Relaxed structures: F-43m CdS(110) on I-43m Li3NbO4(110)

2 cells of CdS(110) on 1 of Li3NbO4(110), with [1-12] along [1-1-1]; the film is strained by +0.8% and +0.8% in the plane and −0.9% along its normal. The learned potential PET-MAD placed the film on the substrate, for up to three pairs of terminations. DFT then relaxed up to 6 Å on each side of the interface, with the rest of the substrate held and the rest of the film rigid, and the same atoms of each slab alone.

The strained slab of F-43m CdS(110) alone (22 Cd and 22 S atoms), relaxed in r2SCAN+rVV10:
44
Lattice="7.2394 0 0 -2.4131 6.8254 0 0 0 34.56" pbc="T T F"
S 5.542 2.296 6.899
S 0.716 5.708 6.9
Cd 3.411 1.243 7.538
Cd -1.416 4.655 7.538
Cd 6.699 1.48 8.97
Cd 1.871 4.892 8.97
S 1.843 2.351 9.128
S 4.256 5.764 9.127
S 5.478 2.341 11.094
S 0.651 5.755 11.093
Cd 3.087 1.473 11.179
Cd 5.5 4.886 11.179
Cd 6.667 1.499 13.174
S 1.821 2.365 13.172
Cd 1.841 4.911 13.174
S 4.234 5.777 13.172
Cd 3.047 1.499 15.227
S 5.441 2.365 15.225
Cd 5.46 4.911 15.227
S 0.614 5.777 15.225
Cd 6.667 1.499 17.28
S 1.821 2.365 17.279
Cd 1.841 4.911 17.28
S 4.234 5.777 17.279
Cd 3.047 1.499 19.334
S 5.441 2.365 19.332
Cd 5.46 4.911 19.334
S 0.614 5.777 19.332
Cd 6.667 1.499 21.387
S 1.821 2.365 21.385
Cd 1.841 4.911 21.387
S 4.234 5.777 21.385
Cd 3.085 1.474 23.379
Cd 5.499 4.887 23.379
S 5.477 2.342 23.468
S 0.651 5.755 23.468
S 1.843 2.352 25.433
S 4.257 5.765 25.433
Cd 6.698 1.48 25.591
Cd 1.872 4.892 25.591
Cd 3.413 1.241 27.021
Cd -1.413 4.653 27.021
S 5.546 2.292 27.661
S 0.72 5.705 27.661

The interface (22 Cd, 36 Li, 12 Nb, 48 O and 22 S atoms), relaxed in r2SCAN+rVV10:
140
Lattice="7.2394 0 0 -2.4131 6.8254 0 0 0 53.76" pbc="T T F"
O 3.216 6.815 6.932
O 5.431 4.888 6.979
Li 6.671 1.458 7.079
Li 4.472 3.32 7.193
Nb 4.211 5.742 8.026
Li 4.392 0.556 8.326
O 5.565 2.392 8.329
O 3.159 4.171 8.316
O 0.609 0.812 8.431
Li -0.544 4.406 8.352
O 0.627 5.96 8.486
Li 1.978 2.725 8.654
O 2.998 1.633 9.801
Nb -0.649 1.885 9.84
O 0.575 3.329 9.777
Li 1.823 4.974 9.755
O -1.812 5.27 9.798
Nb -0.34 6.806 9.776
O 3.213 6.784 9.783
Li 4.117 3.282 9.862
O 0.531 0.796 11.158
O 5.476 2.506 11.208
Li 1.913 2.681 11.264
O 3.077 4.331 11.255
O 0.527 6.028 11.262
Li 4.148 0.908 11.432
Li -0.5 4.287 11.416
Nb 4.143 5.862 11.455
Li 4.315 3.306 12.662
Li 1.679 5.17 12.662
O 5.393 5.163 12.675
O 3.07 6.805 12.675
O 2.979 1.75 12.825
Li 6.505 1.757 12.838
O 0.657 3.392 12.825
Li -0.512 6.719 12.838
Nb 1.733 2.45 14.039
Li 4.315 0.83 14.091
Li -0.655 4.345 14.091
O 0.657 0.929 14.248
O 5.36 2.591 14.283
O 0.657 5.917 14.283
Li 4.315 6.102 14.276
O 2.963 4.191 14.358
Li 6.584 1.549 15.705
O 2.963 1.856 15.705
O 0.762 3.413 15.705
Nb 4.455 3.413 15.705
O 5.36 5.055 15.705
Nb 1.733 5.338 15.705
Li -0.734 6.724 15.705
O 2.979 6.738 15.705
O 5.36 2.591 17.128
O 2.963 4.191 17.053
O 0.657 5.917 17.128
Li 4.315 6.102 17.135
O 0.657 0.929 17.163
Li 4.315 0.83 17.32
Li -0.655 4.345 17.32
Nb 1.733 2.45 17.372
O 2.979 1.75 18.586
Li 6.505 1.757 18.573
O 0.657 3.392 18.586
Li -0.512 6.719 18.573
Li 4.315 3.306 18.749
Li 1.679 5.17 18.749
O 5.393 5.163 18.736
O 3.07 6.805 18.736
Li 4.147 0.92 19.979
Li -0.504 4.275 20.002
Nb 4.15 5.864 19.95
O 5.48 2.492 20.209
Li 1.912 2.693 20.168
O 3.081 4.335 20.165
O 0.523 6.044 20.153
O 0.525 0.79 20.253
O 2.983 1.649 21.639
Nb -0.651 1.881 21.596
O 0.58 3.321 21.649
Li 4.131 3.276 21.58
Li 1.817 4.992 21.648
O -1.813 5.266 21.6
Nb -0.342 6.819 21.643
O 3.206 6.77 21.657
Li 1.976 2.718 22.856
O 0.632 5.951 22.912
O 0.578 0.802 22.966
Li -0.534 4.386 22.961
O 5.535 2.398 23.067
O 3.175 4.218 23.106
Li 4.34 0.621 23.153
Nb 4.212 5.776 23.343
Li 4.49 3.341 24.324
O -1.722 4.973 24.332
Li 6.642 1.554 24.494
O 3.224 6.8 24.553
S 2.351 0.291 26.1
Cd -0.569 4.761 26.443
S 5.125 2.843 26.521
Cd 4.751 0.287 26.616
S 1.235 3.54 28.111
Cd 1.272 1.009 28.268
Cd 3.717 3.923 28.341
S 3.905 6.487 28.406
Cd 4.968 0.71 30.316
Cd 0.151 4.237 30.31
S 0.122 6.804 30.267
S 5.032 3.246 30.396
Cd 1.356 0.783 32.371
S 1.375 3.328 32.369
Cd 3.769 4.196 32.371
S 3.788 6.741 32.369
Cd 4.975 0.783 34.424
S 4.994 3.328 34.422
Cd 0.149 4.196 34.424
S 0.168 6.741 34.422
Cd 1.356 0.783 36.478
S 1.375 3.328 36.476
Cd 3.769 4.196 36.478
S 3.788 6.741 36.476
Cd 4.975 0.783 38.531
S 4.994 3.328 38.529
Cd 0.149 4.196 38.531
S 0.168 6.741 38.529
Cd 1.356 0.783 40.584
S 1.375 3.328 40.582
Cd 3.769 4.196 40.584
S 3.788 6.741 40.582
Cd 4.94 0.811 42.576
Cd 0.114 4.223 42.576
S 4.961 3.355 42.665
S 0.135 6.767 42.665
S 1.355 3.345 44.63
S 3.768 6.758 44.63
Cd 1.327 0.806 44.788
Cd 3.741 4.218 44.788
Cd 4.61 1.042 46.218
Cd -0.216 4.455 46.218
S 4.891 3.403 46.858
S 0.065 6.816 46.858
